Relaxed structures: GaAs/In0.875Ga0.125As on In0.375Al0.625As(001)

Each layer is strained to the substrate's lattice, and an alloy is one quasirandom cell.

A superlattice of the two layers (As48Ga27In21), relaxed in r2SCAN:
96
Lattice="8.235 0 0 0 8.235 0 0 0 35.2497" pbc="T T T"
Ga 0.005 0.005 0.599
Ga 4.115 0.004 0.642
Ga 0.004 4.114 0.641
Ga 4.114 4.113 0.653
As 2.05 0.002 2.005
As 6.186 0.005 1.997
As 2.056 4.116 2.022
As 6.179 4.115 2.015
Ga 2.055 2.056 3.386
Ga 6.179 2.057 3.383
Ga 2.056 6.179 3.383
Ga 6.179 6.179 3.378
As -0.001 2.058 4.759
As 4.118 2.057 4.755
As 4.119 6.179 4.752
As 8.234 6.178 4.756
Ga -0.001 0 6.128
Ga 4.118 0 6.127
Ga -0.001 4.118 6.128
Ga 4.118 4.118 6.128
As 2.057 0 7.499
As 6.177 0 7.499
As 2.056 4.118 7.504
As 6.179 4.118 7.505
Ga 2.056 2.055 8.875
Ga 6.179 2.055 8.875
Ga 2.056 6.18 8.875
Ga 6.179 6.18 8.875
As 4.117 2.056 10.242
As 4.117 6.179 10.241
As 8.234 2.049 10.259
As -0.001 6.186 10.258
Ga 4.118 -0.001 11.617
Ga 4.118 4.118 11.607
Ga 8.234 4.118 11.615
Ga 8.234 -0.001 11.662
As 2.062 4.118 12.977
As 6.171 4.119 12.981
As 2.083 8.234 13.019
As 6.151 8.233 13.023
Ga 2.078 2.079 14.373
Ga 6.155 2.079 14.378
Ga 2.078 6.156 14.377
Ga 6.155 6.156 14.384
As 0.001 2.062 15.692
As 0.003 6.172 15.701
As 4.114 2.149 15.785
As 4.112 6.087 15.794
In 0.005 0.004 17.284
In 4.111 0.004 17.293
In 0.005 4.112 17.292
Ga 4.113 4.113 17.278
As 2.159 4.103 18.778
As 6.076 4.112 18.757
As 2.054 0.015 18.878
As 6.179 0.005 18.856
In 6.159 2.084 20.407
In 2.074 6.152 20.401
In 6.158 6.151 20.391
In 2.076 2.085 20.455
As 4.143 2.06 22.044
As 8.21 2.069 22.017
As 4.121 6.174 21.996
As 8.228 6.163 21.971
In 4.145 4.139 23.603
In 8.206 4.138 23.597
In 4.142 8.212 23.604
In 8.205 8.212 23.598
As 2.058 4.117 25.134
As 2.065 0.002 25.156
As 6.176 4.215 25.237
As 6.162 8.134 25.258
In 2.085 2.074 26.729
In 6.157 2.071 26.728
In 2.08 6.162 26.726
Ga 6.159 6.159 26.73
As 8.139 6.176 28.169
As 0.004 2.053 28.267
As 4.214 6.086 28.258
As 4.122 2.152 28.357
Ga 4.143 4.142 29.787
In 8.218 4.142 29.797
In 4.139 8.211 29.8
In 8.214 8.205 29.802
As 2.162 4.148 31.251
As 6.079 4.124 31.296
As 2.059 8.214 31.358
As 6.176 8.231 31.404
In 2.081 2.091 32.878
In 6.156 2.09 32.931
In 6.156 6.148 32.941
In 2.082 6.15 32.927
As 0.014 2.084 34.492
As 4.104 2.065 34.534
As 0.006 6.154 34.512
As 4.115 6.171 34.555
